Relaxed structures from a DFT study of Co(cyclo[CCHCHCHCH]) adsorbed on Si-terminated CoSi2(111)

They can include metastable forms and reference structures, such as a clean host or a free molecule. Learned potentials proposed many of the starting structures, and made any amorphous part.

A slab (C5Co37H4Si72), relaxed in rev-vdW-DF2 with the first 54 atoms held:
118
Lattice="11.3475 0 0 -5.6737 9.8272 0 0 0 27.5" pbc="T T F"
Si 0 2.184 6
Si 3.783 2.184 6
Si 7.565 2.184 6
Si -1.891 5.46 6
Si 1.891 5.46 6
Si 5.674 5.46 6
Si -3.782 8.735 6
Si 0 8.735 6
Si 3.783 8.735 6
Co 1.891 1.092 6.772
Co 5.674 1.092 6.772
Co 9.456 1.092 6.772
Co 0 4.368 6.772
Co 3.783 4.368 6.772
Co 7.565 4.368 6.772
Co -1.891 7.643 6.772
Co 1.891 7.643 6.772
Co 5.674 7.643 6.772
Si 0 0 7.544
Si 3.783 0 7.544
Si 7.565 0 7.544
Si -1.891 3.276 7.544
Si 1.891 3.276 7.544
Si 5.674 3.276 7.544
Si -3.783 6.552 7.544
Si 0 6.552 7.544
Si 3.783 6.552 7.544
Si 1.891 1.092 9.088
Si 5.674 1.092 9.088
Si 9.456 1.092 9.088
Si 0 4.368 9.088
Si 3.783 4.368 9.088
Si 7.565 4.368 9.088
Si -1.891 7.643 9.088
Si 1.891 7.643 9.088
Si 5.674 7.643 9.088
Co 0 0 9.861
Co 3.783 0 9.861
Co 7.565 0 9.861
Co -1.891 3.276 9.861
Co 1.891 3.276 9.861
Co 5.674 3.276 9.861
Co -3.783 6.552 9.861
Co 0 6.552 9.861
Co 3.783 6.552 9.861
Si 0 2.184 10.633
Si 3.783 2.184 10.633
Si 7.565 2.184 10.633
Si -1.891 5.46 10.633
Si 1.891 5.46 10.633
Si 5.674 5.46 10.633
Si -3.782 8.735 10.633
Si 0 8.735 10.633
Si 3.783 8.735 10.633
Si -1.87 3.264 12.195
Si 1.918 3.26 12.189
Si 5.71 3.263 12.196
Si -3.757 6.542 12.178
Si 0.021 6.537 12.191
Si 3.817 6.535 12.191
Si -5.653 9.818 12.184
Si -1.858 9.818 12.186
Si 1.92 9.797 12.195
Co 0.017 2.172 12.939
Co 3.815 2.174 12.94
Co 7.591 2.154 12.935
Co 1.915 5.447 12.933
Co -3.76 8.736 12.908
Co -1.878 5.452 12.954
Co 5.708 5.451 12.956
Co 0.015 8.719 12.95
Co 3.818 8.716 12.951
Si 1.912 1.101 13.702
Si 5.692 1.075 13.729
Si 9.478 1.073 13.73
Si 7.585 4.345 13.714
Si 0.016 4.359 13.7
Si 3.804 4.361 13.7
Si -1.884 7.631 13.714
Si 1.911 7.633 13.699
Si 5.704 7.629 13.717
Si 7.585 2.124 15.241
Si 0.019 2.181 15.248
Si 3.8 2.181 15.249
Si 1.91 5.442 15.249
Si -3.765 8.767 15.151
Si -1.896 5.453 15.279
Si 5.712 5.453 15.282
Si -0.013 8.705 15.265
Si 3.834 8.704 15.266
Co 1.909 1.079 16.015
Co 7.581 4.285 16.014
Co 0.006 4.362 15.998
Co 3.807 4.362 15.999
Co 1.908 7.636 15.994
Co 5.799 7.65 16.033
Co -1.983 7.651 16.028
Co 5.691 1.062 16.054
Co 9.474 1.06 16.056
Si 0.003 6.545 16.648
Si 3.802 6.545 16.65
Si 0.006 0.045 16.696
Si 3.807 0.044 16.691
Si -1.869 3.25 16.685
Si 1.901 3.287 16.675
Si 5.676 3.251 16.682
Si 1.903 9.804 16.7
Si 7.578 6.334 16.901
Co -3.765 8.806 17.654
C -3.766 7.055 18.662
H -1.575 7.539 18.933
H 5.394 7.544 18.941
C -2.611 7.834 19.073
C 6.431 7.837 19.077
C -4.473 9.073 19.642
C -3.05 9.072 19.639
H 0.562 0.038 20.027
H 3.266 0.036 20.021

A slab (C5Co37H4Si72), relaxed in rev-vdW-DF2 with the first 54 atoms held:
118
Lattice="11.3475 0 0 -5.6737 9.8272 0 0 0 27.5" pbc="T T F"
Si 0 2.184 6
Si 3.783 2.184 6
Si 7.565 2.184 6
Si -1.891 5.46 6
Si 1.891 5.46 6
Si 5.674 5.46 6
Si -3.782 8.735 6
Si 0 8.735 6
Si 3.783 8.735 6
Co 1.891 1.092 6.772
Co 5.674 1.092 6.772
Co 9.456 1.092 6.772
Co 0 4.368 6.772
Co 3.783 4.368 6.772
Co 7.565 4.368 6.772
Co -1.891 7.643 6.772
Co 1.891 7.643 6.772
Co 5.674 7.643 6.772
Si 0 0 7.544
Si 3.783 0 7.544
Si 7.565 0 7.544
Si -1.891 3.276 7.544
Si 1.891 3.276 7.544
Si 5.674 3.276 7.544
Si -3.783 6.552 7.544
Si 0 6.552 7.544
Si 3.783 6.552 7.544
Si 1.891 1.092 9.088
Si 5.674 1.092 9.088
Si 9.456 1.092 9.088
Si 0 4.368 9.088
Si 3.783 4.368 9.088
Si 7.565 4.368 9.088
Si -1.891 7.643 9.088
Si 1.891 7.643 9.088
Si 5.674 7.643 9.088
Co 0 0 9.861
Co 3.783 0 9.861
Co 7.565 0 9.861
Co -1.891 3.276 9.861
Co 1.891 3.276 9.861
Co 5.674 3.276 9.861
Co -3.783 6.552 9.861
Co 0 6.552 9.861
Co 3.783 6.552 9.861
Si 0 2.184 10.633
Si 3.783 2.184 10.633
Si 7.565 2.184 10.633
Si -1.891 5.46 10.633
Si 1.891 5.46 10.633
Si 5.674 5.46 10.633
Si -3.782 8.735 10.633
Si 0 8.735 10.633
Si 3.783 8.735 10.633
Si -1.876 3.248 12.195
Si 5.707 3.249 12.184
Si 1.912 3.253 12.184
Si 0.016 6.538 12.189
Si 3.817 6.537 12.188
Si -3.758 6.551 12.19
Si -5.65 9.818 12.181
Si -1.869 9.822 12.176
Si 1.919 9.813 12.194
Co 3.808 2.174 12.947
Co -1.882 5.44 12.94
Co 1.911 5.448 12.924
Co 5.71 5.437 12.928
Co 0.016 8.73 12.944
Co 3.813 8.729 12.939
Co 0.015 2.167 12.956
Co 7.582 2.156 12.965
Co -3.762 8.744 12.956
Si 1.893 1.088 13.74
Si 7.578 4.34 13.726
Si 0.016 4.354 13.694
Si 3.806 4.37 13.704
Si -1.88 7.636 13.676
Si 1.911 7.639 13.691
Si 5.699 7.627 13.694
Si 5.691 1.068 13.753
Si 9.475 1.075 13.751
Si 3.777 2.148 15.18
Si -1.889 5.409 15.246
Si 5.708 5.429 15.239
Si 1.929 5.476 15.214
Si 3.798 8.702 15.243
Si -0.005 2.149 15.269
Si 7.575 2.109 15.292
Si 0.03 8.721 15.266
Si -3.778 8.766 15.257
Co 0.014 4.359 15.994
Co 3.838 4.367 16.01
Co -1.874 7.601 15.95
Co 1.912 7.625 15.999
Co 5.707 7.613 15.985
Co 9.515 1.033 16.081
Co 5.642 1.05 16.09
Co 1.886 1.157 16.092
Co 7.567 4.29 16.05
Si 1.917 3.426 16.637
Si 0.016 6.526 16.646
Si 3.81 6.548 16.648
Si 7.578 6.5 16.618
Si -1.865 3.246 16.693
Si 1.904 9.803 16.703
Si -1.914 9.729 16.794
Si 5.72 3.3 16.892
Si 5.7 9.695 16.88
Co 3.78 2.264 17.456
C 1.437 0.41 18.034
C 1.465 1.743 18.528
H 0.591 2.401 18.516
C -2.91 9.605 18.48
H -2.94 8.631 18.984
C 3.508 0.896 19.15
C 2.693 2.045 19.231
H 4.426 0.735 19.714
H 2.862 2.93 19.844

A slab (C5Co37H4Si72), relaxed in rev-vdW-DF2 with the first 54 atoms held:
118
Lattice="11.3475 0 0 -5.6737 9.8272 0 0 0 27.5" pbc="T T F"
Si 0 2.184 6
Si 3.783 2.184 6
Si 7.565 2.184 6
Si -1.891 5.46 6
Si 1.891 5.46 6
Si 5.674 5.46 6
Si -3.782 8.735 6
Si 0 8.735 6
Si 3.783 8.735 6
Co 1.891 1.092 6.772
Co 5.674 1.092 6.772
Co 9.456 1.092 6.772
Co 0 4.368 6.772
Co 3.783 4.368 6.772
Co 7.565 4.368 6.772
Co -1.891 7.643 6.772
Co 1.891 7.643 6.772
Co 5.674 7.643 6.772
Si 0 0 7.544
Si 3.783 0 7.544
Si 7.565 0 7.544
Si -1.891 3.276 7.544
Si 1.891 3.276 7.544
Si 5.674 3.276 7.544
Si -3.783 6.552 7.544
Si 0 6.552 7.544
Si 3.783 6.552 7.544
Si 1.891 1.092 9.088
Si 5.674 1.092 9.088
Si 9.456 1.092 9.088
Si 0 4.368 9.088
Si 3.783 4.368 9.088
Si 7.565 4.368 9.088
Si -1.891 7.643 9.088
Si 1.891 7.643 9.088
Si 5.674 7.643 9.088
Co 0 0 9.861
Co 3.783 0 9.861
Co 7.565 0 9.861
Co -1.891 3.276 9.861
Co 1.891 3.276 9.861
Co 5.674 3.276 9.861
Co -3.783 6.552 9.861
Co 0 6.552 9.861
Co 3.783 6.552 9.861
Si 0 2.184 10.633
Si 3.783 2.184 10.633
Si 7.565 2.184 10.633
Si -1.891 5.46 10.633
Si 1.891 5.46 10.633
Si 5.674 5.46 10.633
Si -3.782 8.735 10.633
Si 0 8.735 10.633
Si 3.783 8.735 10.633
Si 3.807 -0.001 12.184
Si -1.862 3.249 12.189
Si 1.932 3.259 12.197
Si 5.696 3.257 12.193
Si -3.765 6.541 12.188
Si 0.032 6.537 12.186
Si 3.802 6.53 12.181
Si 1.909 9.804 12.176
Si 5.686 9.8 12.189
Co 0.037 2.157 12.938
Co 7.585 2.159 12.949
Co -1.871 5.44 12.923
Co 5.683 5.447 12.936
Co -3.762 8.734 12.934
Co 0.013 8.727 12.944
Co 3.817 2.172 12.969
Co 1.919 5.442 12.955
Co 3.788 8.706 12.955
Si 1.927 1.082 13.731
Si 9.477 1.072 13.675
Si 0.02 4.352 13.69
Si 7.573 4.355 13.69
Si -1.886 7.629 13.702
Si 1.907 7.616 13.735
Si 5.691 7.636 13.696
Si 5.703 1.087 13.752
Si 3.803 4.36 13.752
Si 0.065 2.17 15.246
Si -1.907 5.444 15.213
Si 5.712 5.452 15.239
Si -3.755 8.74 15.242
Si 0.04 8.718 15.177
Si 3.856 2.194 15.296
Si 7.58 2.181 15.27
Si 1.941 5.444 15.269
Si 3.77 8.689 15.255
Co 9.505 1.095 15.948
Co 0.018 4.345 15.989
Co 7.586 4.361 16.001
Co -1.898 7.651 16.01
Co 5.693 7.65 15.989
Co 1.974 1.093 16.057
Co 5.742 1.053 16.09
Co 3.82 4.416 16.082
Co 1.846 7.583 16.085
Si 0.052 0.007 16.622
Si -1.866 3.276 16.645
Si -0.125 6.463 16.629
Si -3.78 6.552 16.648
Si 1.918 3.286 16.69
Si 5.7 3.272 16.704
Si 7.675 0.009 16.786
Si 3.878 6.616 16.877
Si -1.919 9.826 16.892
Co -0.051 8.663 17.459
C 2.704 7.574 18.029
H 1.387 5.86 18.53
C 1.528 6.945 18.535
C 2.602 9.043 18.476
H 3.467 9.495 18.976
C 0.672 7.863 19.249
C 1.265 9.14 19.151
H 6.626 0.196 19.706
H -0.18 7.577 19.863
